Relaxed surfaces of Ca6Zn3Ni2As6 (P-62m)

Miller indices refer to the conventional cell with roughly a = 7.3 Å, c = 7.8 Å. A slab's termination, or an adsorbate's site, needn't be the most stable one. Unless it was free, the lattice is the bulk crystal's, which may come from another functional.

A (0001) slab (6 As, 6 Ca, 2 Ni and 3 Zn atoms), relaxed in RPBE with the first 8 atoms held:
17
Lattice="7.3461 0 0 -3.6731 6.3619 0 0 0 21.0088" pbc="T T F"
Ca 4.932 0 9.919
Ca 1.207 2.091 9.919
Ca -2.466 4.271 9.919
As 2.519 0 11.709
Ni 3.673 2.121 11.709
As -1.26 2.182 11.709
Ni 0 4.241 11.709
As 2.413 4.18 11.709
Zn 2.452 0 7.508
Zn -1.226 2.123 7.508
Zn 2.447 4.239 7.508
As 0 0 7.91
As 3.673 2.121 7.896
As 0 4.241 7.896
Ca 4.973 0 13.385
Ca 1.186 2.055 13.385
Ca -2.487 4.307 13.385

A (0001) slab (6 As, 6 Ca, 2 Ni and 3 Zn atoms), relaxed in RPBE with the first 9 atoms held:
17
Lattice="7.3461 0 0 -3.6731 6.3619 0 0 0 21.0088" pbc="T T F"
Zn 2.452 0 6.258
Zn -1.226 2.123 6.258
Zn 2.447 4.239 6.258
As 3.673 2.121 6.646
As 0 4.241 6.646
As 0 0 6.66
Ca 4.932 0 8.669
Ca 1.207 2.091 8.669
Ca -2.466 4.271 8.669
As 2.541 0 10.695
Ni 3.673 2.121 10.681
As -1.27 2.2 10.695
Ni 0 4.241 10.681
As 2.403 4.161 10.695
Ca 5.008 0 12.306
Ca 1.169 2.025 12.306
Ca -2.504 4.337 12.306

A (0001) slab (6 As, 6 Ca, 2 Ni and 3 Zn atoms), relaxed in RPBE with the first 8 atoms held:
17
Lattice="7.3461 0 0 -3.6731 6.3619 0 0 0 21.0088" pbc="T T F"
Ca 4.973 0 6.374
Ca 1.186 2.055 6.374
Ca -2.487 4.307 6.374
As 2.519 0 8.05
Ni 3.673 2.121 8.05
As -1.26 2.182 8.05
Ni 0 4.241 8.05
As 2.413 4.18 8.05
Ca 4.919 0 10.058
Ca 1.214 2.102 10.058
Ca -2.459 4.26 10.058
As 0 0 12.042
As 3.673 2.121 12.081
As 0 4.241 12.081
Zn 2.452 0 12.459
Zn -1.226 2.123 12.459
Zn 2.447 4.239 12.459

A (0001) slab with H added as an adsorbate (6 As, 6 Ca, 1 H, 2 Ni and 3 Zn atoms), relaxed in RPBE with the first 9 atoms held:
18
Lattice="7.3461 0 0 -3.6731 6.3619 0 0 0 21.0088" pbc="T T F"
Zn 2.452 0 6.258
Zn -1.226 2.123 6.258
Zn 2.447 4.239 6.258
As 3.673 2.121 6.646
As 0 4.241 6.646
As 0 0 6.66
Ca 4.932 0 8.669
Ca 1.207 2.091 8.669
Ca -2.466 4.271 8.669
As 2.614 0 10.697
As -1.305 2.261 10.693
As 2.368 4.101 10.693
Ni 3.674 2.12 10.776
Ni 0.001 4.242 10.776
Ca 5.197 0 12.294
Ca 1.076 1.865 12.294
Ca -2.597 4.497 12.294
H 0.003 0 13.434

A (0001) slab with H added as an adsorbate (6 As, 6 Ca, 1 H, 2 Ni and 3 Zn atoms), relaxed in RPBE with the first 9 atoms held:
18
Lattice="7.3461 0 0 -3.6731 6.3619 0 0 0 21.0088" pbc="T T F"
Zn 2.452 0 6.258
Zn -1.226 2.123 6.258
Zn 2.447 4.239 6.258
As 3.673 2.121 6.646
As 0 4.241 6.646
As 0 0 6.66
Ca 4.932 0 8.669
Ca 1.207 2.091 8.669
Ca -2.466 4.271 8.669
As 2.503 0 10.369
Ni 3.641 2.162 10.709
Ni -0.032 4.2 10.709
As 6.016 2.19 10.901
As 2.343 4.171 10.901
Ca 1.224 1.801 12.309
Ca -2.449 4.561 12.309
Ca 4.561 0 12.392
H 2.149 0 13.649
